Relaxed structures from a DFT study of B on C's site at the Si core of the basal 30° Shockley partial in SiC (P63mc)

They can include metastable forms and reference structures, such as a clean host or a free molecule. Learned potentials proposed many of the starting structures, and made any amorphous part.

The defect in the perfect supercell (BC447Si448, charge -1), relaxed in r2SCAN:
896
Lattice="18.6574 -20.1532 -1.5388 18.6574 20.1532 1.5388 0 0 12.3107" pbc="T T T"
Si 17.758 -17.628 0.018
C 17.758 -15.715 0.018
Si 15.993 -15.112 0.004
Si 21.326 -15.112 -0.002
C 15.987 -13.22 0.001
C 21.327 -13.22 0.004
Si 14.215 -12.595 0
Si 19.545 -12.599 -0.001
Si 24.876 -12.597 0
C 14.213 -10.698 0
C 19.546 -10.699 0
C 24.877 -10.701 0.001
Si 10.661 -10.078 0.001
Si 15.992 -10.079 0
Si 21.323 -10.079 0.001
Si 26.653 -10.079 0
C 10.661 -8.189 0.001
C 15.992 -8.188 0.001
C 21.323 -8.188 0.001
C 26.654 -8.189 0
Si 7.108 -7.558 0
Si 12.438 -7.558 0.001
Si 17.769 -7.559 0
Si 23.1 -7.558 0
Si 28.431 -7.558 0.001
C 7.108 -5.664 0
C 12.438 -5.663 0.001
C 17.769 -5.663 0
C 23.1 -5.663 0.001
C 28.43 -5.664 0.001
Si 5.33 -5.039 0
Si 10.661 -5.04 0
Si 15.992 -5.04 0.001
Si 21.323 -5.04 0
Si 26.654 -5.04 0
Si 31.985 -5.039 0.001
C 5.332 -3.152 0
C 10.662 -3.151 0
C 15.992 -3.151 0.001
C 21.323 -3.151 0
C 26.653 -3.151 0.001
C 31.983 -3.153 0.001
Si 3.552 -2.519 0
Si 8.884 -2.52 0
Si 14.215 -2.52 0.001
Si 19.546 -2.52 0.001
Si 24.877 -2.52 0.001
Si 30.209 -2.519 0.001
C 35.522 -0.652 0.001
C 3.555 -0.626 0
C 8.886 -0.625 0
C 14.216 -0.625 0.001
C 19.546 -0.625 0.001
C 24.875 -0.625 0.001
C 30.205 -0.626 0.001
Si 5.328 0.001 0
Si 10.661 -0.002 0
Si 15.992 -0.002 0.001
Si 21.323 -0.002 0
Si 26.653 -0.002 0.001
Si 31.986 0 0
Si 20.432 -17.637 1.534
C 15.097 -15.738 1.542
C 20.434 -15.736 1.537
Si 18.653 -15.112 1.54
C 13.324 -13.225 1.54
C 18.659 -13.219 1.543
C 23.99 -13.226 1.54
Si 16.881 -12.596 1.539
Si 22.211 -12.595 1.54
C 11.549 -10.701 1.539
C 16.88 -10.699 1.54
C 22.213 -10.698 1.54
Si 13.327 -10.078 1.539
Si 18.658 -10.079 1.539
Si 23.988 -10.078 1.54
C 7.996 -8.19 1.539
C 13.326 -8.188 1.54
C 18.658 -8.188 1.539
C 23.989 -8.188 1.539
C 29.319 -8.19 1.539
Si 9.773 -7.558 1.539
Si 15.104 -7.558 1.539
Si 20.434 -7.558 1.539
Si 25.765 -7.558 1.539
C 9.773 -5.664 1.539
C 15.104 -5.663 1.539
C 20.434 -5.662 1.539
C 25.765 -5.663 1.539
C 31.095 -5.665 1.54
Si 7.996 -5.039 1.539
Si 13.327 -5.04 1.539
Si 18.657 -5.04 1.539
Si 23.988 -5.04 1.539
Si 29.32 -5.039 1.539
C 7.997 -3.151 1.539
C 13.327 -3.151 1.539
C 18.658 -3.151 1.539
C 23.988 -3.151 1.539
C 29.318 -3.152 1.539
Si 6.218 -2.519 1.539
Si 11.55 -2.52 1.539
Si 16.881 -2.52 1.539
Si 22.211 -2.52 1.539
Si 27.543 -2.52 1.539
Si 32.874 -2.519 1.54
C 6.221 -0.625 1.539
C 11.551 -0.625 1.539
C 16.881 -0.625 1.539
C 22.21 -0.625 1.539
C 27.54 -0.626 1.54
C 32.869 -0.627 1.541
Si 2.66 0.003 1.54
Si 7.996 -0.001 1.539
Si 13.327 -0.002 1.539
Si 18.658 -0.002 1.539
Si 23.988 -0.002 1.539
Si 29.319 -0.001 1.539
Si 34.652 0.004 1.534
C 8.001 1.887 1.54
C 13.329 1.887 1.539
C 18.658 1.887 1.539
C 23.986 1.887 1.539
C 29.315 1.887 1.54
Si 4.451 2.517 1.546
Si 9.775 2.518 1.539
Si 15.104 2.518 1.539
Si 20.434 2.518 1.539
Si 25.764 2.518 1.539
Si 31.095 2.517 1.54
C 4.449 4.415 1.541
C 9.776 4.413 1.54
C 15.105 4.412 1.539
C 20.434 4.412 1.539
C 25.764 4.413 1.539
C 31.093 4.414 1.539
Si 7.997 5.036 1.539
Si 13.327 5.036 1.539
Si 18.658 5.036 1.539
Si 23.988 5.036 1.539
Si 29.32 5.036 1.539
C 7.997 6.926 1.539
C 13.327 6.925 1.539
C 18.657 6.924 1.539
C 23.988 6.925 1.539
C 29.317 6.926 1.54
Si 11.55 7.556 1.539
Si 16.881 7.556 1.539
Si 22.211 7.556 1.539
Si 27.542 7.556 1.539
C 16.881 9.449 1.539
C 22.211 9.45 1.539
C 11.55 9.451 1.539
C 27.541 9.451 1.539
Si 13.327 10.075 1.539
Si 18.657 10.074 1.539
Si 23.988 10.074 1.539
C 13.327 11.962 1.539
C 18.658 11.96 1.539
C 23.989 11.962 1.539
Si 15.104 12.594 1.539
Si 20.434 12.594 1.539
C 15.103 14.486 1.539
C 20.435 14.485 1.539
Si 18.657 15.113 1.539
C 18.657 16.994 1.539
Si 16.875 17.627 1.539
Si 18.658 20.136 1.539
C 18.655 -18.263 1.568
C 0.897 -0.653 1.552
C 2.696 1.89 1.554
C 34.62 1.89 1.557
Si 17.772 -17.636 3.083
C 17.767 -15.737 3.081
Si 15.992 -15.118 3.078
Si 21.32 -15.119 3.075
C 15.991 -13.226 3.078
C 21.324 -13.226 3.079
Si 14.216 -12.597 3.078
Si 19.547 -12.594 3.078
Si 24.877 -12.597 3.078
C 14.215 -10.7 3.078
C 19.547 -10.697 3.079
C 24.878 -10.701 3.078
Si 10.661 -10.078 3.078
Si 15.993 -10.078 3.078
Si 21.323 -10.077 3.079
Si 26.654 -10.078 3.078
C 10.661 -8.189 3.078
C 15.992 -8.188 3.078
C 21.323 -8.187 3.078
C 26.654 -8.189 3.078
Si 7.107 -7.558 3.078
Si 12.438 -7.558 3.078
Si 17.769 -7.558 3.078
Si 23.1 -7.558 3.078
Si 28.431 -7.558 3.078
C 7.108 -5.664 3.078
C 12.438 -5.663 3.078
C 17.769 -5.662 3.078
C 23.1 -5.663 3.078
C 28.43 -5.664 3.078
Si 5.33 -5.039 3.078
Si 10.661 -5.04 3.078
Si 15.992 -5.04 3.078
Si 21.323 -5.04 3.078
Si 26.654 -5.04 3.078
Si 31.985 -5.039 3.079
C 5.332 -3.153 3.078
C 10.662 -3.151 3.078
C 15.993 -3.151 3.078
C 21.323 -3.151 3.078
C 26.653 -3.151 3.078
C 31.983 -3.152 3.079
Si 3.553 -2.519 3.077
Si 8.884 -2.52 3.078
Si 14.215 -2.52 3.078
Si 19.546 -2.52 3.078
Si 24.877 -2.52 3.078
Si 30.208 -2.52 3.079
C 3.558 -0.627 3.079
C 8.887 -0.625 3.078
C 14.216 -0.625 3.078
C 19.546 -0.625 3.078
C 24.875 -0.625 3.078
C 30.204 -0.626 3.079
C 35.538 -0.626 3.077
Si 0.004 0.004 3.073
Si 5.331 0 3.079
Si 10.662 -0.002 3.078
Si 15.992 -0.002 3.078
Si 21.323 -0.002 3.078
Si 26.653 -0.002 3.078
Si 31.983 0 3.078
C 5.345 1.887 3.084
C 10.665 1.887 3.078
C 15.993 1.887 3.078
C 21.322 1.887 3.078
C 26.65 1.887 3.078
C 31.97 1.888 3.085
Si 7.113 2.518 3.081
Si 12.44 2.518 3.078
Si 17.769 2.518 3.078
Si 23.099 2.518 3.078
Si 28.429 2.518 3.078
Si 33.75 2.517 3.081
C 7.112 4.414 3.079
C 12.44 4.413 3.078
C 17.77 4.412 3.078
C 23.099 4.412 3.078
C 28.428 4.413 3.078
Si 5.332 5.036 3.078
Si 10.662 5.036 3.078
Si 15.993 5.036 3.078
Si 21.323 5.036 3.078
Si 26.653 5.036 3.078
Si 31.983 5.037 3.079
C 10.663 6.925 3.078
C 15.992 6.924 3.078
C 21.323 6.924 3.078
C 26.652 6.925 3.078
Si 8.884 7.556 3.078
Si 14.215 7.556 3.078
Si 19.546 7.556 3.078
Si 24.877 7.556 3.078
Si 30.207 7.556 3.078
C 14.215 9.45 3.078
C 19.546 9.449 3.078
C 8.885 9.451 3.078
C 24.876 9.45 3.078
Si 10.661 10.075 3.078
Si 15.992 10.075 3.078
Si 21.323 10.075 3.078
Si 26.653 10.075 3.078
C 15.992 11.961 3.078
C 21.323 11.961 3.078
Si 12.439 12.595 3.078
Si 17.769 12.594 3.078
Si 23.1 12.594 3.078
C 17.769 14.485 3.079
C 23.102 14.486 3.078
Si 15.992 15.112 3.08
Si 21.324 15.111 3.078
C 15.99 16.993 3.081
C 21.327 16.993 3.078
Si 19.549 17.627 3.083
C 18.656 -18.265 4.617
Si 20.434 -17.637 4.617
C 15.1 -15.739 4.617
C 20.434 -15.739 4.617
Si 18.656 -15.117 4.617
C 13.325 -13.226 4.617
C 18.659 -13.224 4.617
C 23.99 -13.227 4.617
Si 16.881 -12.597 4.617
Si 22.211 -12.598 4.617
C 11.549 -10.701 4.617
C 16.881 -10.7 4.617
C 22.213 -10.7 4.617
Si 13.327 -10.079 4.617
Si 18.658 -10.077 4.617
Si 23.988 -10.078 4.617
C 7.996 -8.19 4.617
C 13.326 -8.189 4.617
C 18.657 -8.187 4.617
C 23.989 -8.188 4.617
C 29.319 -8.19 4.617
Si 9.773 -7.558 4.617
Si 15.104 -7.558 4.617
Si 20.434 -7.558 4.617
Si 25.765 -7.558 4.617
C 9.773 -5.664 4.617
C 15.104 -5.663 4.617
C 20.434 -5.662 4.617
C 25.765 -5.663 4.617
C 31.095 -5.665 4.617
Si 7.996 -5.039 4.617
Si 13.327 -5.04 4.617
Si 18.657 -5.04 4.617
Si 23.988 -5.04 4.617
Si 29.319 -5.039 4.617
C 7.997 -3.152 4.617
C 13.328 -3.151 4.617
C 18.657 -3.151 4.617
C 23.988 -3.151 4.617
C 29.317 -3.152 4.617
Si 6.219 -2.52 4.617
Si 11.55 -2.52 4.617
Si 16.881 -2.52 4.617
Si 22.211 -2.52 4.617
Si 27.542 -2.52 4.617
Si 32.874 -2.518 4.617
C 0.889 -0.627 4.618
C 6.223 -0.626 4.618
C 11.552 -0.625 4.617
C 16.881 -0.625 4.617
C 22.21 -0.625 4.617
C 27.539 -0.626 4.617
C 32.871 -0.625 4.617
Si 2.665 0 4.615
Si 7.997 -0.001 4.617
Si 13.327 -0.002 4.617
Si 18.658 -0.002 4.617
Si 23.987 -0.002 4.617
Si 29.318 -0.001 4.617
Si 34.652 0.001 4.615
C 2.669 1.888 4.618
C 8.003 1.887 4.619
C 13.329 1.887 4.617
C 18.658 1.887 4.617
C 23.986 1.887 4.617
C 29.311 1.887 4.619
C 34.645 1.889 4.619
Si 4.443 2.517 4.617
Si 9.776 2.518 4.618
Si 15.105 2.518 4.617
Si 20.434 2.518 4.617
Si 25.763 2.518 4.617
Si 31.09 2.518 4.619
C 4.444 4.414 4.617
C 9.776 4.413 4.617
C 15.105 4.412 4.617
C 20.434 4.412 4.617
C 25.763 4.413 4.617
C 31.091 4.414 4.618
Si 7.997 5.036 4.617
Si 13.328 5.036 4.617
Si 18.658 5.036 4.617
Si 23.988 5.036 4.617
Si 29.318 5.037 4.617
C 7.998 6.926 4.617
C 13.328 6.925 4.617
C 18.657 6.924 4.617
C 23.987 6.925 4.617
C 29.317 6.926 4.617
Si 11.55 7.556 4.617
Si 16.881 7.556 4.617
Si 22.211 7.556 4.617
Si 27.542 7.556 4.617
C 16.881 9.449 4.617
C 22.211 9.45 4.617
C 11.55 9.451 4.617
C 27.541 9.451 4.617
Si 13.327 10.075 4.617
Si 18.657 10.074 4.617
Si 23.988 10.075 4.617
C 13.327 11.962 4.617
C 18.657 11.961 4.617
C 23.988 11.962 4.617
Si 15.104 12.594 4.618
Si 20.434 12.594 4.617
C 15.103 14.486 4.618
C 20.434 14.486 4.617
Si 18.656 15.112 4.618
C 18.656 16.993 4.62
Si 16.882 17.635 4.615
Si 17.772 -17.636 6.15
C 17.767 -15.737 6.152
Si 15.992 -15.118 6.156
Si 21.32 -15.119 6.158
C 15.991 -13.226 6.156
C 21.324 -13.226 6.155
Si 14.216 -12.597 6.156
Si 19.547 -12.594 6.155
Si 24.877 -12.597 6.155
C 14.215 -10.7 6.156
C 19.547 -10.697 6.155
C 24.878 -10.701 6.155
Si 10.661 -10.078 6.156
Si 15.993 -10.078 6.156
Si 21.323 -10.077 6.155
Si 26.654 -10.078 6.156
C 10.661 -8.189 6.156
C 15.992 -8.188 6.156
C 21.323 -8.187 6.155
C 26.654 -8.189 6.156
Si 7.107 -7.558 6.156
Si 12.438 -7.558 6.156
Si 17.769 -7.558 6.156
Si 23.1 -7.558 6.156
Si 28.43 -7.558 6.156
C 7.108 -5.664 6.156
C 12.439 -5.663 6.156
C 17.769 -5.662 6.156
C 23.1 -5.663 6.156
C 28.43 -5.664 6.156
Si 5.33 -5.039 6.156
Si 10.662 -5.04 6.156
Si 15.992 -5.04 6.156
Si 21.323 -5.04 6.156
Si 26.654 -5.04 6.156
Si 31.984 -5.039 6.156
C 5.331 -3.152 6.156
C 10.663 -3.151 6.156
C 15.993 -3.151 6.156
C 21.323 -3.151 6.156
C 26.652 -3.151 6.156
C 31.983 -3.151 6.156
Si 3.552 -2.519 6.156
Si 8.885 -2.52 6.156
Si 14.215 -2.52 6.156
Si 19.546 -2.52 6.156
Si 24.877 -2.52 6.156
Si 30.208 -2.519 6.156
C 3.556 -0.626 6.156
C 8.888 -0.626 6.156
C 14.216 -0.625 6.156
C 19.546 -0.625 6.156
C 24.875 -0.626 6.156
C 30.205 -0.625 6.156
C 35.537 -0.625 6.156
Si 0.002 0.001 6.156
Si 5.331 -0.001 6.156
Si 10.663 -0.002 6.156
Si 15.992 -0.002 6.156
Si 21.323 -0.002 6.156
Si 26.652 -0.002 6.156
Si 31.985 0 6.156
C 5.335 1.887 6.156
C 10.667 1.887 6.156
C 15.993 1.887 6.156
C 21.322 1.887 6.156
C 26.648 1.887 6.156
C 31.978 1.888 6.156
Si 7.109 2.518 6.156
Si 12.441 2.518 6.156
Si 17.769 2.518 6.156
Si 23.099 2.518 6.156
Si 28.426 2.518 6.156
Si 33.76 2.518 6.156
C 7.11 4.413 6.156
C 12.441 4.413 6.156
C 17.77 4.412 6.156
C 23.099 4.412 6.156
C 28.427 4.413 6.156
Si 5.329 5.035 6.156
Si 10.663 5.037 6.156
Si 15.993 5.036 6.156
Si 21.323 5.036 6.156
Si 26.652 5.037 6.156
Si 31.983 5.036 6.156
C 10.663 6.925 6.156
C 15.993 6.924 6.156
C 21.323 6.924 6.156
C 26.652 6.926 6.156
Si 8.885 7.556 6.156
Si 14.215 7.556 6.156
Si 19.546 7.556 6.156
Si 24.876 7.556 6.156
Si 30.207 7.556 6.156
C 14.215 9.45 6.156
C 19.546 9.449 6.156
C 8.886 9.452 6.156
C 24.876 9.45 6.156
Si 10.662 10.075 6.156
Si 15.992 10.074 6.156
Si 21.323 10.075 6.156
Si 26.653 10.075 6.156
C 15.992 11.961 6.156
C 21.323 11.962 6.156
Si 12.439 12.595 6.156
Si 17.769 12.594 6.156
Si 23.099 12.595 6.156
C 17.768 14.485 6.157
C 23.1 14.488 6.156
Si 15.992 15.114 6.156
Si 21.322 15.114 6.155
C 15.991 17.001 6.156
C 21.323 17 6.156
Si 19.545 17.635 6.155
C 18.656 -18.263 7.666
Si 20.432 -17.637 7.7
C 15.097 -15.738 7.692
C 20.434 -15.736 7.696
Si 18.653 -15.112 7.694
C 13.324 -13.225 7.695
C 18.659 -13.219 7.691
C 23.99 -13.226 7.693
Si 16.881 -12.596 7.695
Si 22.211 -12.595 7.693
C 11.549 -10.701 7.694
C 16.88 -10.699 7.694
C 22.213 -10.698 7.693
Si 13.327 -10.078 7.695
Si 18.658 -10.079 7.695
Si 23.988 -10.078 7.694
C 7.996 -8.19 7.694
C 13.326 -8.188 7.694
C 18.658 -8.188 7.695
C 23.989 -8.188 7.694
C 29.319 -8.19 7.695
Si 9.773 -7.558 7.695
Si 15.104 -7.558 7.695
Si 20.434 -7.558 7.695
Si 25.765 -7.558 7.695
C 9.773 -5.664 7.695
C 15.104 -5.663 7.695
C 20.434 -5.662 7.695
C 25.765 -5.663 7.695
C 31.095 -5.665 7.694
Si 7.996 -5.039 7.695
Si 13.327 -5.04 7.695
Si 18.657 -5.04 7.695
Si 23.988 -5.04 7.695
Si 29.319 -5.039 7.695
C 7.997 -3.152 7.694
C 13.328 -3.151 7.695
C 18.658 -3.151 7.695
C 23.988 -3.151 7.695
C 29.317 -3.152 7.695
Si 6.219 -2.52 7.694
Si 11.55 -2.52 7.695
Si 16.881 -2.52 7.695
Si 22.211 -2.52 7.695
Si 27.542 -2.52 7.695
Si 32.874 -2.518 7.695
C 0.889 -0.627 7.693
C 6.223 -0.626 7.694
C 11.552 -0.625 7.695
C 16.881 -0.625 7.695
C 22.21 -0.625 7.695
C 27.539 -0.626 7.694
C 32.871 -0.625 7.695
Si 2.665 0 7.696
Si 7.997 -0.001 7.694
Si 13.327 -0.002 7.695
Si 18.658 -0.002 7.695
Si 23.987 -0.002 7.695
Si 29.318 -0.001 7.694
Si 34.652 0.001 7.697
C 2.669 1.888 7.694
C 8.003 1.887 7.693
C 13.329 1.887 7.695
C 18.658 1.887 7.695
C 23.986 1.887 7.695
C 29.311 1.887 7.693
C 34.645 1.889 7.692
Si 4.443 2.517 7.695
Si 9.776 2.518 7.694
Si 15.105 2.518 7.695
Si 20.434 2.518 7.695
Si 25.763 2.518 7.695
Si 31.09 2.518 7.693
C 4.444 4.414 7.694
C 9.776 4.413 7.694
C 15.105 4.412 7.695
C 20.434 4.412 7.695
C 25.763 4.413 7.695
C 31.091 4.414 7.694
Si 7.997 5.036 7.694
Si 13.328 5.036 7.695
Si 18.658 5.036 7.695
Si 23.988 5.036 7.695
Si 29.318 5.037 7.694
C 7.998 6.926 7.694
C 13.328 6.925 7.695
C 18.657 6.924 7.695
C 23.987 6.925 7.695
C 29.317 6.926 7.695
Si 11.55 7.556 7.695
Si 16.881 7.556 7.695
Si 22.211 7.556 7.695
Si 27.542 7.556 7.695
C 16.881 9.449 7.695
C 22.211 9.45 7.695
C 11.55 9.451 7.695
C 27.541 9.451 7.695
Si 13.327 10.075 7.695
Si 18.658 10.074 7.695
Si 23.988 10.075 7.695
C 13.327 11.963 7.695
C 18.658 11.961 7.695
C 23.988 11.963 7.695
Si 15.104 12.595 7.695
Si 20.434 12.595 7.695
C 15.103 14.488 7.695
C 20.434 14.488 7.694
Si 18.657 15.114 7.695
C 18.657 17 7.695
Si 16.881 17.635 7.695
Si 17.758 -17.627 9.215
C 17.758 -15.715 9.215
Si 15.993 -15.112 9.229
Si 21.326 -15.112 9.236
C 15.987 -13.22 9.233
C 21.327 -13.22 9.23
Si 14.215 -12.595 9.234
Si 19.545 -12.599 9.235
Si 24.876 -12.597 9.233
C 14.213 -10.698 9.234
C 19.546 -10.699 9.233
C 24.877 -10.701 9.233
Si 10.661 -10.078 9.233
Si 15.992 -10.079 9.234
Si 21.323 -10.079 9.233
Si 26.653 -10.079 9.233
C 10.661 -8.189 9.233
C 15.992 -8.188 9.233
C 21.323 -8.188 9.233
C 26.654 -8.189 9.233
Si 7.108 -7.558 9.233
Si 12.438 -7.558 9.233
Si 17.769 -7.559 9.234
Si 23.1 -7.558 9.233
Si 28.43 -7.558 9.233
C 7.108 -5.664 9.233
C 12.438 -5.663 9.233
C 17.769 -5.663 9.233
C 23.1 -5.663 9.233
C 28.43 -5.664 9.234
Si 5.33 -5.039 9.234
Si 10.661 -5.04 9.233
Si 15.992 -5.04 9.233
Si 21.323 -5.04 9.233
Si 26.654 -5.04 9.234
Si 31.985 -5.039 9.233
C 5.332 -3.153 9.233
C 10.662 -3.151 9.233
C 15.992 -3.151 9.234
C 21.323 -3.151 9.233
C 26.653 -3.151 9.234
C 31.983 -3.152 9.233
Si 3.553 -2.519 9.234
Si 8.884 -2.52 9.233
Si 14.215 -2.52 9.234
Si 19.546 -2.52 9.234
Si 24.877 -2.52 9.234
Si 30.208 -2.52 9.233
C 3.558 -0.627 9.232
C 8.887 -0.625 9.233
C 14.216 -0.625 9.234
C 19.546 -0.625 9.234
C 24.875 -0.625 9.234
C 30.204 -0.626 9.233
C 35.538 -0.626 9.234
Si 0.004 0.004 9.239
Si 5.331 0 9.232
Si 10.662 -0.002 9.233
Si 15.992 -0.002 9.234
Si 21.323 -0.002 9.234
Si 26.653 -0.002 9.234
Si 31.983 0 9.234
C 5.345 1.887 9.227
C 10.665 1.887 9.233
C 15.993 1.887 9.234
C 21.322 1.887 9.234
C 26.65 1.887 9.234
C 31.97 1.888 9.227
Si 7.113 2.518 9.23
Si 12.44 2.518 9.233
Si 17.769 2.518 9.234
Si 23.099 2.518 9.234
Si 28.429 2.518 9.234
Si 33.75 2.517 9.231
C 7.112 4.414 9.232
C 12.44 4.413 9.233
C 17.77 4.412 9.234
C 23.099 4.412 9.234
C 28.428 4.413 9.234
Si 5.332 5.036 9.233
Si 10.662 5.036 9.233
Si 15.993 5.036 9.234
Si 21.323 5.036 9.234
Si 26.653 5.036 9.234
Si 31.983 5.037 9.233
C 10.663 6.925 9.233
C 15.992 6.924 9.234
C 21.323 6.924 9.233
C 26.652 6.925 9.233
Si 8.884 7.556 9.233
Si 14.215 7.556 9.234
Si 19.546 7.556 9.233
Si 24.877 7.556 9.233
Si 30.207 7.556 9.233
C 14.215 9.45 9.233
C 19.546 9.449 9.233
C 8.885 9.451 9.233
C 24.876 9.45 9.233
Si 10.661 10.075 9.233
Si 15.992 10.074 9.233
Si 21.323 10.075 9.233
Si 26.653 10.075 9.233
C 15.992 11.961 9.233
C 21.323 11.962 9.233
Si 12.438 12.595 9.233
Si 17.769 12.594 9.233
Si 23.099 12.595 9.233
C 17.768 14.485 9.232
C 23.1 14.488 9.233
Si 15.992 15.114 9.233
Si 21.322 15.114 9.234
C 15.991 17.001 9.233
C 21.323 17 9.233
Si 19.545 17.635 9.234
B 18.658 -18.261 10.772
Si 20.457 -17.628 10.772
C 15.104 -15.736 10.772
C 20.456 -15.715 10.772
Si 18.657 -15.138 10.772
C 13.324 -13.226 10.772
C 18.658 -13.23 10.772
C 23.99 -13.226 10.772
Si 16.882 -12.599 10.772
Si 22.21 -12.596 10.772
C 11.549 -10.701 10.772
C 16.88 -10.7 10.772
C 22.212 -10.699 10.772
Si 13.326 -10.077 10.772
Si 18.658 -10.079 10.772
Si 23.988 -10.078 10.772
C 7.996 -8.19 10.772
C 13.326 -8.188 10.772
C 18.658 -8.188 10.772
C 23.989 -8.188 10.772
C 29.319 -8.19 10.772
Si 9.773 -7.558 10.772
Si 15.104 -7.558 10.772
Si 20.434 -7.559 10.772
Si 25.765 -7.558 10.772
C 9.773 -5.664 10.772
C 15.104 -5.663 10.772
C 20.434 -5.663 10.772
C 25.765 -5.663 10.772
C 31.095 -5.665 10.772
Si 7.996 -5.039 10.772
Si 13.327 -5.04 10.772
Si 18.657 -5.04 10.772
Si 23.988 -5.04 10.772
Si 29.32 -5.039 10.772
C 7.997 -3.151 10.772
C 13.327 -3.151 10.772
C 18.658 -3.151 10.772
C 23.988 -3.151 10.772
C 29.318 -3.152 10.772
Si 6.218 -2.519 10.772
Si 11.55 -2.52 10.772
Si 16.881 -2.52 10.772
Si 22.211 -2.52 10.772
Si 27.543 -2.52 10.772
Si 32.874 -2.519 10.772
C 0.897 -0.653 10.76
C 6.221 -0.625 10.772
C 11.551 -0.625 10.772
C 16.881 -0.625 10.773
C 22.21 -0.625 10.772
C 27.54 -0.626 10.772
C 32.869 -0.627 10.771
Si 2.66 0.003 10.772
Si 7.996 -0.001 10.772
Si 13.327 -0.002 10.772
Si 18.658 -0.002 10.773
Si 23.988 -0.002 10.772
Si 29.319 -0.001 10.773
Si 34.652 0.004 10.777
C 2.697 1.89 10.758
C 8.001 1.887 10.772
C 13.329 1.887 10.772
C 18.658 1.887 10.773
C 23.986 1.887 10.773
C 29.315 1.887 10.772
C 34.62 1.89 10.755
Si 4.451 2.517 10.765
Si 9.775 2.518 10.772
Si 15.104 2.518 10.772
Si 20.434 2.518 10.773
Si 25.764 2.518 10.773
Si 31.095 2.517 10.772
C 4.449 4.415 10.77
C 9.776 4.413 10.772
C 15.105 4.412 10.772
C 20.434 4.412 10.772
C 25.764 4.413 10.773
C 31.093 4.414 10.772
Si 7.997 5.036 10.772
Si 13.327 5.036 10.772
Si 18.658 5.036 10.772
Si 23.988 5.036 10.772
Si 29.32 5.036 10.773
C 7.997 6.926 10.772
C 13.327 6.925 10.772
C 18.657 6.924 10.772
C 23.988 6.925 10.772
C 29.317 6.926 10.772
Si 11.55 7.556 10.772
Si 16.881 7.556 10.772
Si 22.211 7.556 10.772
Si 27.542 7.556 10.772
C 16.881 9.449 10.772
C 22.211 9.45 10.772
C 11.55 9.451 10.772
C 27.541 9.451 10.772
Si 13.327 10.075 10.772
Si 18.657 10.074 10.772
Si 23.988 10.075 10.772
C 13.326 11.962 10.772
C 18.657 11.961 10.772
C 23.988 11.962 10.772
Si 15.104 12.594 10.772
Si 20.434 12.594 10.772
C 15.102 14.486 10.771
C 20.434 14.486 10.772
Si 18.656 15.111 10.771
C 18.656 16.993 10.769
Si 16.882 17.635 10.774
C 5.339 1.889 12.311
C 10.665 1.887 12.311
C 15.993 1.887 12.311
C 21.322 1.887 12.311
C 26.651 1.887 12.311
C 31.979 1.888 12.311
Si 7.109 2.518 12.311
Si 12.439 2.518 12.311
Si 17.769 2.518 12.311
Si 23.099 2.518 12.311
Si 28.43 2.518 12.311
Si 33.766 2.517 12.311
C 7.112 4.414 12.311
C 12.44 4.413 12.311
C 17.769 4.412 12.311
C 23.099 4.412 12.311
C 28.428 4.413 12.311
Si 5.331 5.035 12.311
Si 10.662 5.036 12.311
Si 15.992 5.036 12.311
Si 21.323 5.036 12.311
Si 26.654 5.036 12.311
Si 31.988 5.035 12.311
C 10.662 6.925 12.311
C 15.992 6.924 12.311
C 21.323 6.924 12.311
C 26.652 6.925 12.311
Si 8.884 7.556 12.311
Si 14.215 7.556 12.311
Si 19.546 7.556 12.311
Si 24.877 7.556 12.311
Si 30.208 7.556 12.311
C 14.215 9.45 12.311
C 19.546 9.449 12.311
C 8.885 9.451 12.311
C 24.876 9.45 12.311
Si 10.661 10.075 12.311
Si 15.992 10.075 12.311
Si 21.323 10.075 12.311
Si 26.653 10.075 12.311
C 15.992 11.961 12.311
C 21.323 11.961 12.311
Si 12.439 12.595 12.311
Si 17.769 12.594 12.311
Si 23.1 12.594 12.311
C 17.769 14.485 12.311
C 23.102 14.486 12.311
Si 15.992 15.112 12.31
Si 21.324 15.111 12.311
C 15.99 16.993 12.308
C 21.327 16.993 12.311
Si 19.549 17.627 12.306
